Relaxed structures from a DFT study of these cases:
- an O vacancy with added H near the interface of amorphous SiO2 on amorphous InGaZnO4
- an O vacancy near the interface of amorphous SiO2 on amorphous InGaZnO4

They can include metastable forms and reference structures, such as a clean host or a free molecule. Learned potentials proposed many of the starting structures, and made any amorphous part.

A periodic cell (Ga20HIn20O149Si35Zn20, charge +1), relaxed in HSE06:
245
Lattice="11 0 0 0 11 0 0 0 26.3236" pbc="T T T"
O 6.884 4.577 0.023
Si 9.316 10.123 0.013
O 4.707 10.373 0.042
O 9.811 0.596 0.216
O 7.631 10.033 0.193
O 6.703 1.938 0.416
Zn 8.849 2.153 0.39
Zn 0.502 5.872 0.415
O 4.629 3.825 0.523
O 1.597 7.555 0.539
O 2.093 2.547 0.638
Ga 6.236 0.194 0.689
O 2.091 10.475 0.809
In 5.436 5.845 0.935
O 9.622 6.117 0.932
O 6.754 7.453 1.063
O 10.051 9.151 1.105
In 8.737 7.668 1.827
O 9.054 3.337 1.897
Zn 2.975 3.935 1.855
Ga 0.905 8.871 1.861
In 1.823 1.099 2.133
O 1.048 4.827 2.071
O 5.962 10.887 2.464
O 4.259 5.508 2.639
Ga 10.627 3.74 2.701
Zn 4.498 9.533 2.695
O 2.62 8.6 2.886
Zn 7.774 2.686 3.113
O 5.909 2.973 3.133
O 10.865 7.67 3.095
O 0.649 10.41 3.097
O 0.383 2.163 3.24
O 3.079 2.588 3.299
O 3.437 0.037 3.412
O 8.104 8.721 3.485
Zn 3.597 7.082 3.644
O 6.96 5.683 3.744
Zn 0.69 6.017 3.677
Zn 7.455 10.505 3.734
Ga 5.474 4.613 3.805
O 8.445 1.144 4.049
In 4.979 1.335 3.967
O 5.048 8.347 4.246
Ga 2.112 10.015 4.175
O 10.194 4.716 4.278
Zn 6.791 7.52 4.477
In 10.489 0.81 4.561
O 2.27 6.264 4.829
In 9.804 8.342 4.786
Ga 2.404 2.323 5.011
O 6.247 0.101 5.23
In 8.292 5.098 5.339
O 1.547 0.716 5.36
O 4.692 4.822 5.458
O 7.106 3.393 5.602
O 9.8 10.169 5.646
O 8.342 7.133 5.693
O 4.099 2.032 5.79
O 2.087 9.198 5.77
O 1.661 3.759 5.873
Zn 5.217 9.52 5.891
Zn 10.747 3.87 6.088
In 7.792 1.463 6.24
O 9.937 2.09 6.187
Ga 2.998 4.992 6.238
O 0.034 7.327 6.198
Ga 1.832 7.488 6.205
Ga 5.523 3.685 6.763
O 9.466 4.992 7.139
O 5.968 8.174 7.13
O 4.024 10.369 7.201
O 2.981 6.574 7.315
In 1.754 10.708 7.269
Ga 4.364 1.156 7.511
Ga 9.884 6.78 7.544
O 5.983 1.996 7.573
Zn 9.642 10.13 7.595
O 3.757 4.03 7.728
O 6.423 4.997 7.801
Zn 5.167 6.554 7.901
O 7.643 10.724 7.866
Ga 7.294 8.87 8.141
Zn 10.339 1.965 8.21
O 9.059 8.322 8.18
O 0.042 0.179 8.277
O 2.694 1.416 8.288
O 8.386 2.306 8.352
O 1.998 9.014 8.678
Ga 2.526 3.183 8.805
Ga 7.648 3.978 8.8
O 0.646 3.399 8.871
O 0.168 6.408 8.875
Ga 6.899 1.105 9.157
In 4.034 9.638 9.222
In 2.186 6.947 9.428
O 5.031 0.491 9.511
O 4.375 7.588 9.485
Ga 10.734 4.818 9.659
O 8.878 4.872 9.885
H 2.598 5.318 9.967
O 6.901 8.687 9.961
O 6.597 3.089 10.085
Zn 1.082 9.626 10.329
O 3.373 3.128 10.536
O 7.695 0.44 10.705
O 6.248 5.84 10.813
Ga 5.676 7.552 10.812
O 10.43 10.313 10.91
O 2.986 10.184 11.015
Zn 5.159 4.082 11.145
In 8.511 9.495 11.073
In 3.672 1.125 11.189
O 1.551 7.92 11.291
O 0.362 4.874 11.417
Ga 8.006 5.675 11.353
O 9.747 2.342 11.474
In 7.7 2.259 11.737
Zn 1.821 3.603 11.67
O 8.898 7.208 11.738
Ga 10.725 0.859 11.913
O 1.43 1.629 11.999
O 5 8.441 12.239
O 5.618 2.1 12.258
O 7.832 4.287 12.613
In 0.494 6.701 12.604
Zn 10.117 3.835 12.672
In 2.951 8.777 12.841
O 4.717 4.926 13.03
O 7.803 9.433 13.025
O 3.653 0.984 13.355
O 2.53 6.585 13.363
O 2.357 3.95 13.527
O 10.147 10.975 13.491
Zn 8.699 7.761 13.633
Si 5.201 1.358 13.686
O 10.186 5.503 13.742
O 10.584 8.263 13.728
Ga 5.957 9.099 13.697
O 1.552 9.978 13.844
O 6.065 10.998 13.809
Si 3.32 5.231 13.855
Zn 8.074 0.072 14.037
In 1.899 1.919 14.136
O 8.282 1.984 14.114
O 10.87 2.653 14.118
In 6.346 4.075 14.158
Si 0.009 9.758 14.199
O 6.871 7.646 14.525
O 4.243 9.061 14.637
O 5.441 2.41 14.841
Si 9.554 2.451 15.035
Si 9.867 5.365 15.324
O 3.647 5.389 15.44
O 9.167 3.932 15.611
O 6.552 5.264 15.715
O 8.844 6.577 15.696
O 10.463 9.889 15.747
Si 7.2 6.694 15.807
O 2.139 1.902 16.103
O 0.249 5.529 16.105
O 9.883 1.431 16.237
Si 4.165 9.584 16.18
O 5.481 10.505 16.366
O 8.006 10.713 16.463
O 2.852 10.418 16.564
Si 9.627 10.898 16.686
Si 3.768 4.988 17.005
O 4.533 3.591 17.104
Si 2.558 0.876 17.242
O 6.782 7.413 17.177
O 4.318 8.377 17.223
Si 6.629 0.08 17.313
O 6.422 1.667 17.533
O 2.27 4.906 17.634
Si 0.753 5.442 17.628
O 4.63 5.991 17.947
Si 5.058 2.409 18.039
Si 5.369 7.413 17.971
O 3.881 1.305 18.089
O 0.668 6.949 18.222
O 10.002 10.668 18.221
O 1.384 0.74 18.338
O 10.735 4.491 18.451
O 6.624 10.366 18.757
Si 10.982 0.632 19.093
O 10.184 2.026 19.214
O 5.796 7.965 19.44
O 5.394 3.024 19.499
O 2.643 8.091 19.572
Si 10.414 3.531 19.709
Si 1.202 7.366 19.677
Si 5.941 9.516 19.943
O 4.409 9.917 20.3
O 0.213 8.386 20.447
O 3.138 3.987 20.462
O 1.369 6.01 20.523
O 0.22 0.017 20.553
O 9.121 4.045 20.556
O 0.681 3.501 20.697
Si 4.712 3.816 20.712
Si 3.362 8.813 20.833
O 5.28 5.325 20.899
Si 1.79 4.574 21.095
Si 0.637 9.682 21.338
O 6.761 9.753 21.296
O 4.023 7.635 21.739
O 2.219 9.593 21.663
O 4.933 2.986 22.076
Si 8.81 3.969 22.141
Si 5.006 6.401 22.072
O 7.53 3.045 22.444
O 6.441 7.005 22.431
O 1.916 4.787 22.686
O 8.528 5.433 22.795
O 8.877 8.043 22.752
O 10.896 9.696 22.754
Si 6.82 10.387 22.793
O 6.131 0.842 22.895
O 10.148 3.456 22.882
Si 6.135 2.439 22.992
Si 7.863 6.863 23.131
O 8.412 10.625 23.05
O 4.372 5.582 23.346
Si 9.449 9.435 23.363
Si 2.925 5.077 23.896
O 6.169 9.416 23.884
Si 10.54 3.499 24.447
O 5.835 2.919 24.513
O 0.696 2.405 24.719
O 2.965 3.687 24.735
O 7.633 6.867 24.748
O 2.392 6.331 24.801
O 9.608 9.332 24.958
O 2.913 0.927 25.072
O 10.868 4.976 25.067
O 2.829 9.107 25.067
O 9.091 3.241 25.173
Si 2.19 2.384 25.349
In 6.286 8.425 25.603
In 8.707 5.282 25.66
Si 2.793 7.611 25.725
Si 3.124 10.508 25.87
Si 5.944 3.26 26.083
O 4.35 7.34 26.202

A periodic cell (Ga20HIn20O149Si35Zn20, charge +2, net moment 1 μB), relaxed in HSE06:
245
Lattice="11 0 0 0 11 0 0 0 26.3236" pbc="T T T"
O 6.88 4.545 0.05
Si 9.297 10.093 0.027
O 7.609 9.998 0.196
O 4.627 10.351 0.166
O 9.79 0.561 0.273
O 6.684 1.905 0.401
Zn 8.823 2.122 0.379
Zn 0.489 5.843 0.41
O 4.615 3.798 0.524
O 1.591 7.515 0.537
O 2.068 2.511 0.643
Ga 6.217 0.164 0.682
O 1.994 10.425 0.804
In 5.421 5.82 0.917
O 9.611 6.069 0.968
O 6.748 7.424 1.068
O 10.025 9.108 1.117
Zn 2.986 3.898 1.837
In 8.713 7.628 1.849
Ga 0.899 8.856 1.825
O 9.077 3.26 1.926
In 1.808 1.067 2.131
O 1.056 4.788 2.067
O 5.984 10.899 2.475
O 4.286 5.493 2.646
Zn 4.502 9.531 2.629
Ga 10.644 3.705 2.709
O 2.625 8.574 2.86
O 10.889 7.639 3.089
O 0.635 10.379 3.126
Zn 7.799 2.638 3.151
O 5.946 2.974 3.159
O 0.431 2.156 3.316
O 3.1 2.567 3.291
O 3.423 0.02 3.376
O 8.118 8.698 3.534
Zn 0.721 5.988 3.647
Zn 3.63 7.077 3.626
Zn 7.439 10.483 3.747
Ga 5.505 4.621 3.809
O 6.979 5.714 3.821
In 4.963 1.333 3.941
O 8.469 1.107 4.13
Ga 2.131 9.96 4.145
O 5.059 8.361 4.224
O 10.207 4.683 4.288
In 10.513 0.772 4.584
Zn 6.802 7.536 4.585
O 2.298 6.232 4.81
In 9.852 8.326 4.766
Ga 2.385 2.3 4.987
O 6.227 0.103 5.229
O 1.556 0.679 5.396
In 8.321 5.088 5.356
O 4.709 4.804 5.462
O 7.141 3.383 5.634
O 9.924 10.121 5.7
O 4.077 2.002 5.774
O 8.433 7.122 5.77
O 2.202 9.167 5.759
O 1.671 3.736 5.873
Zn 5.171 9.53 5.864
Zn 10.769 3.852 6.079
Ga 3.011 4.963 6.228
O 0.074 7.349 6.207
Ga 1.866 7.46 6.166
In 7.758 1.44 6.263
O 9.993 2.026 6.278
Ga 5.548 3.701 6.771
O 5.996 8.146 7.041
O 9.508 4.971 7.149
O 4.062 10.376 7.247
O 3.001 6.564 7.307
In 1.817 10.671 7.251
Ga 4.335 1.186 7.496
Ga 9.856 6.802 7.497
O 5.959 2.009 7.582
Zn 9.565 10.103 7.582
O 3.757 4.006 7.723
O 6.417 5.029 7.804
Zn 5.13 6.58 7.871
O 7.627 10.743 7.851
Ga 7.253 8.876 8.116
O 10.936 0.293 8.211
O 9.03 8.336 8.221
O 2.651 1.407 8.284
Zn 10.262 2.155 8.29
O 8.34 2.349 8.357
O 1.974 9.112 8.714
Ga 2.523 3.186 8.811
Ga 7.621 4.024 8.824
O 0.643 3.441 8.912
O 0.155 6.469 8.858
Ga 6.854 1.16 9.185
In 4.057 9.687 9.279
In 2.176 6.981 9.405
O 5.01 0.55 9.549
O 4.354 7.625 9.466
Ga 10.733 4.896 9.666
O 8.874 4.912 9.882
H 2.574 5.343 9.943
O 6.826 8.76 9.925
O 6.588 3.106 10.1
O 3.374 3.155 10.533
Zn 1.147 9.623 10.467
O 7.711 0.471 10.69
O 10.454 10.442 10.682
O 6.227 5.852 10.777
Ga 5.665 7.566 10.794
In 8.501 9.521 11.029
O 3.021 10.201 11.076
In 3.677 1.165 11.236
Zn 5.151 4.101 11.156
Ga 7.982 5.713 11.338
O 1.594 7.912 11.308
O 9.753 2.404 11.412
O 0.366 4.921 11.423
Zn 1.821 3.64 11.66
O 8.808 7.29 11.673
Ga 10.742 0.927 11.835
In 7.708 2.278 11.756
O 1.454 1.662 11.972
O 5.029 8.436 12.248
O 5.62 2.104 12.265
O 7.844 4.324 12.602
Zn 10.093 3.888 12.653
In 0.573 6.69 12.657
In 3.003 8.781 12.886
O 4.74 4.931 13.034
O 7.82 9.475 12.993
O 10.172 10.964 13.343
O 3.657 1.029 13.396
O 2.578 6.608 13.391
O 2.36 3.985 13.518
Zn 8.713 7.788 13.591
O 10.595 8.281 13.65
Si 5.216 1.38 13.708
O 10.166 5.557 13.739
Ga 5.986 9.113 13.702
O 6.065 0.009 13.818
O 1.567 9.982 13.816
Si 3.352 5.238 13.87
Zn 8.073 0.081 14.032
In 1.9 1.965 14.146
O 8.305 1.985 14.056
O 10.87 2.677 14.071
Si 0.015 9.779 14.123
In 6.374 4.112 14.178
O 6.936 7.687 14.528
O 4.276 9.059 14.652
O 5.498 2.432 14.85
Si 9.56 2.47 14.998
Si 9.869 5.385 15.329
O 3.674 5.386 15.447
O 9.15 3.946 15.561
O 10.419 9.922 15.645
O 6.566 5.316 15.716
O 8.872 6.596 15.749
Si 7.233 6.738 15.826
O 2.127 1.925 16.111
O 0.267 5.498 16.091
O 9.886 1.444 16.19
Si 4.177 9.596 16.195
O 5.492 10.514 16.38
O 2.859 10.442 16.537
O 8.005 10.731 16.459
Si 9.628 10.912 16.647
Si 3.788 4.99 17.018
O 4.561 3.598 17.105
Si 2.568 0.891 17.239
O 6.779 7.464 17.176
O 4.308 8.394 17.243
Si 6.637 0.085 17.334
O 6.44 1.673 17.549
O 2.286 4.903 17.631
Si 0.763 5.423 17.623
O 4.648 6.001 17.949
Si 5.074 2.416 18.048
Si 5.37 7.431 17.981
O 3.896 1.313 18.077
O 0.661 6.927 18.218
O 10.045 10.652 18.162
O 1.407 0.742 18.345
O 10.746 4.46 18.433
O 6.624 10.368 18.776
Si 10.992 0.615 19.072
O 10.179 2 19.183
O 5.398 3.029 19.509
O 5.799 7.966 19.453
O 2.628 8.061 19.583
Si 10.415 3.502 19.691
Si 1.182 7.342 19.681
Si 5.928 9.517 19.959
O 4.388 9.904 20.297
O 0.192 8.364 20.447
O 3.136 3.999 20.451
O 9.122 4.014 20.536
O 1.331 5.984 20.529
O 0.201 10.992 20.53
O 0.681 3.464 20.683
Si 4.707 3.822 20.715
Si 3.344 8.799 20.837
O 5.283 5.327 20.909
Si 1.775 4.551 21.09
Si 0.615 9.665 21.331
O 6.73 9.745 21.325
O 2.196 9.577 21.662
O 4.01 7.629 21.752
O 4.913 2.987 22.078
Si 8.8 3.952 22.119
Si 4.99 6.394 22.085
O 7.516 3.037 22.43
O 6.416 7.006 22.475
O 1.9 4.746 22.685
O 10.869 9.7 22.745
O 8.521 5.424 22.752
O 8.858 8.039 22.762
Si 6.789 10.386 22.818
O 6.107 0.843 22.904
O 10.131 3.44 22.878
Si 6.121 2.44 22.986
Si 7.86 6.841 23.123
O 8.38 10.615 23.084
O 4.351 5.559 23.348
Si 9.431 9.431 23.369
Si 2.91 5.038 23.892
O 6.12 9.443 23.929
Si 10.52 3.472 24.441
O 5.829 2.929 24.508
O 0.671 2.375 24.724
O 2.947 3.647 24.738
O 7.647 6.829 24.749
O 2.375 6.288 24.806
O 9.607 9.323 24.966
O 2.884 0.885 25.095
O 10.846 4.948 25.073
O 2.817 9.073 25.077
O 9.072 3.213 25.173
Si 2.166 2.348 25.35
In 6.311 8.37 25.586
In 8.702 5.252 25.676
Si 2.786 7.57 25.718
Si 3.075 10.468 25.894
Si 5.934 3.237 26.08
O 4.348 7.309 26.186

A periodic cell (Ga20In20O150Si35Zn20), relaxed in r2SCAN:
245
Lattice="11 0 0 0 11 0 0 0 26.3236" pbc="T T T"
O 4.753 10.315 0.04
Si 9.303 10.087 0.113
O 7.612 9.991 0.188
O 9.773 0.559 0.414
O 6.723 1.901 0.417
O 1.53 7.504 0.515
Zn 8.838 2.146 0.598
O 4.639 3.756 0.57
Zn 0.459 5.796 0.561
O 2.143 2.541 0.725
Ga 6.263 0.172 0.752
O 2.107 10.467 0.824
In 5.387 5.807 0.93
O 9.559 6.036 0.983
O 6.646 7.463 1.14
O 9.979 9.05 1.188
In 8.629 7.555 1.921
Ga 0.874 8.729 1.918
Zn 2.973 3.898 1.994
O 9.004 3.277 2.139
In 1.886 1.04 2.2
O 1.049 4.768 2.187
O 6.016 10.787 2.508
O 4.257 5.423 2.67
Zn 4.588 9.39 2.724
Ga 10.646 3.658 2.826
O 2.661 8.472 2.84
O 5.938 2.845 3.143
O 10.898 7.514 3.109
O 0.686 10.26 3.164
O 0.399 2.049 3.278
O 3.105 2.532 3.445
Zn 7.808 2.545 3.434
O 3.486 10.945 3.354
Zn 3.625 7 3.737
O 8.097 8.533 3.67
Ga 5.519 4.517 3.773
Zn 7.397 10.299 3.845
O 6.973 5.65 3.891
Zn 0.764 5.944 3.882
In 5.011 1.217 4.059
Ga 2.217 9.865 4.15
O 8.495 0.878 4.165
O 5.083 8.23 4.281
O 10.286 4.612 4.432
In 10.581 0.639 4.601
In 9.889 8.225 4.815
Zn 6.783 7.415 4.856
O 2.357 6.206 4.964
Ga 2.489 2.215 5.17
O 6.181 10.879 5.313
O 1.649 0.571 5.428
O 4.724 4.567 5.421
In 8.326 4.951 5.388
O 7.243 3.151 5.542
O 2.595 9.074 5.722
O 10.06 9.993 5.789
O 8.529 6.975 5.896
O 4.149 1.806 5.967
Zn 5.009 9.321 5.992
O 1.77 3.624 6.13
O 0.15 7.135 6.148
O 10.085 1.921 6.229
Zn 10.824 3.723 6.189
In 7.904 1.216 6.296
Ga 3.1 4.975 6.258
Ga 1.901 7.558 6.488
Ga 5.587 3.508 6.748
O 6.076 7.919 7.035
O 9.444 4.777 7.263
In 2.01 10.556 7.293
O 3.129 6.477 7.423
Ga 9.899 6.669 7.477
O 6.123 1.845 7.574
O 4.183 10.108 7.623
Ga 4.541 0.926 7.734
O 6.56 4.886 7.657
Zn 9.852 9.959 7.715
O 3.925 4.003 7.779
O 7.838 10.638 7.862
Ga 7.375 8.769 8.025
Zn 5.251 6.395 8.139
Zn 10.481 1.782 8.216
O 1.606 8.654 8.196
O 9.141 8.197 8.304
O 0.284 0.032 8.426
O 8.571 2.197 8.361
O 2.832 1.332 8.482
Ga 2.547 3.165 8.633
Ga 7.932 3.97 8.568
O 0.273 6.184 8.757
O 0.693 3.266 8.88
Ga 7.058 1.141 9.188
In 2.143 6.959 9.373
Ga 10.753 4.681 9.642
O 5.182 0.542 9.669
O 4.215 7.176 9.832
O 6.769 8.788 9.785
In 4.729 9.392 9.778
O 6.78 3.066 9.889
O 8.916 4.905 9.873
Zn 0.938 9.636 9.922
O 3.357 3.291 10.432
O 7.804 0.507 10.787
In 3.332 1.137 10.795
Zn 5.243 3.858 10.765
O 6.208 5.717 10.772
O 2.885 10.108 10.751
O 10.382 10.241 10.897
In 8.406 9.458 10.951
O 1.385 8.012 11.055
O 9.854 2.502 11.334
Ga 7.98 5.732 11.265
O 0.454 4.972 11.356
In 7.826 2.437 11.62
Zn 1.861 3.677 11.643
Ga 4.882 6.697 11.604
Ga 10.642 0.887 11.689
O 8.93 7.254 11.72
O 1.364 1.665 11.813
O 4.825 8.503 12.105
O 5.797 2.452 12.282
In 0.117 6.981 12.303
Zn 10.212 3.951 12.641
O 8.016 4.397 12.589
In 2.712 9.162 12.718
O 2.893 6.447 12.943
O 7.649 9.46 12.94
O 3.64 1.043 12.96
O 4.846 5.149 12.967
O 9.918 0.202 13.359
Si 5.113 1.506 13.471
O 2.518 3.841 13.48
O 5.978 0.137 13.628
O 1.909 7.325 13.599
Zn 8.567 7.895 13.637
O 10.445 8.543 13.639
Ga 5.802 9.215 13.565
O 10.302 5.619 13.703
Zn 7.939 0.232 13.752
Si 3.438 5.116 13.834
O 1.347 10.456 13.783
In 1.833 1.75 13.985
O 8.159 2.161 14.145
O 10.836 2.722 14.093
In 6.535 3.895 14.102
Si 10.808 10.037 14.111
O 6.566 7.672 14.385
O 4.083 9.293 14.508
O 5.154 2.484 14.729
Si 9.507 2.591 15.007
Si 9.805 5.532 15.224
O 3.53 5.482 15.396
O 8.664 6.713 15.409
O 9.112 4.094 15.525
O 6.448 5.243 15.574
Si 6.998 6.718 15.628
O 10.353 10.124 15.675
O 2.129 1.967 15.958
Si 4.06 9.695 16.092
O 0.05 5.744 16.188
O 9.759 1.619 16.268
O 5.396 10.586 16.293
O 7.913 10.812 16.468
O 2.744 10.493 16.553
Si 9.512 0.068 16.673
Si 3.638 5.06 16.972
O 6.658 7.403 17.044
O 4.434 3.685 17.072
O 4.224 8.434 17.073
Si 2.476 0.99 17.164
Si 6.525 0.178 17.26
O 6.329 1.774 17.428
O 2.133 4.945 17.576
Si 0.627 5.521 17.663
O 4.48 6.083 17.911
Si 5.26 7.488 17.868
O 3.796 1.392 18.04
Si 4.976 2.496 17.986
O 1.272 0.948 18.242
O 9.935 10.774 18.191
O 0.619 7.005 18.312
O 10.644 4.543 18.507
O 6.494 10.505 18.73
Si 10.926 0.718 19.073
O 10.077 2.077 19.304
O 5.722 8.062 19.32
O 5.371 3.079 19.449
O 2.634 8.114 19.633
Si 10.355 3.585 19.781
Si 1.191 7.387 19.757
Si 5.884 9.585 19.907
O 4.367 9.973 20.341
O 3.118 3.977 20.42
O 0.274 0.034 20.482
O 0.196 8.398 20.53
O 1.375 6.021 20.584
O 0.659 3.512 20.717
Si 4.698 3.844 20.689
O 9.118 4.132 20.693
O 5.231 5.367 20.876
Si 3.354 8.846 20.895
Si 1.793 4.562 21.109
O 6.75 9.745 21.25
Si 0.624 9.733 21.361
O 2.2 9.612 21.726
O 4.067 7.681 21.782
O 4.947 3.011 22.048
Si 5.023 6.413 22.094
Si 8.82 3.971 22.281
O 6.5 6.954 22.407
O 7.528 3.042 22.52
O 1.959 4.713 22.698
O 10.843 9.817 22.749
O 6.083 0.823 22.838
O 8.912 8.039 22.843
Si 6.766 10.355 22.776
Si 6.108 2.421 23.001
O 10.153 3.413 22.999
O 8.548 5.412 23.025
O 8.346 10.607 23.09
Si 7.863 6.885 23.231
O 4.395 5.579 23.361
Si 9.439 9.472 23.425
O 6.103 9.357 23.834
Si 2.937 5.077 23.916
O 5.779 2.859 24.525
Si 10.568 3.438 24.572
O 2.358 6.37 24.72
O 0.748 2.361 24.804
O 2.979 3.716 24.804
O 7.579 6.929 24.833
O 9.678 9.409 25.009
O 2.994 0.945 25.13
O 2.817 9.109 25.083
O 10.904 4.932 25.155
O 9.135 3.166 25.322
Si 2.248 2.388 25.436
In 8.699 5.261 25.644
Si 2.739 7.598 25.716
In 6.182 8.466 25.653
Si 3.148 10.497 25.904
Si 5.943 3.212 26.098
O 4.291 7.3 26.196
O 6.865 4.558 26.3
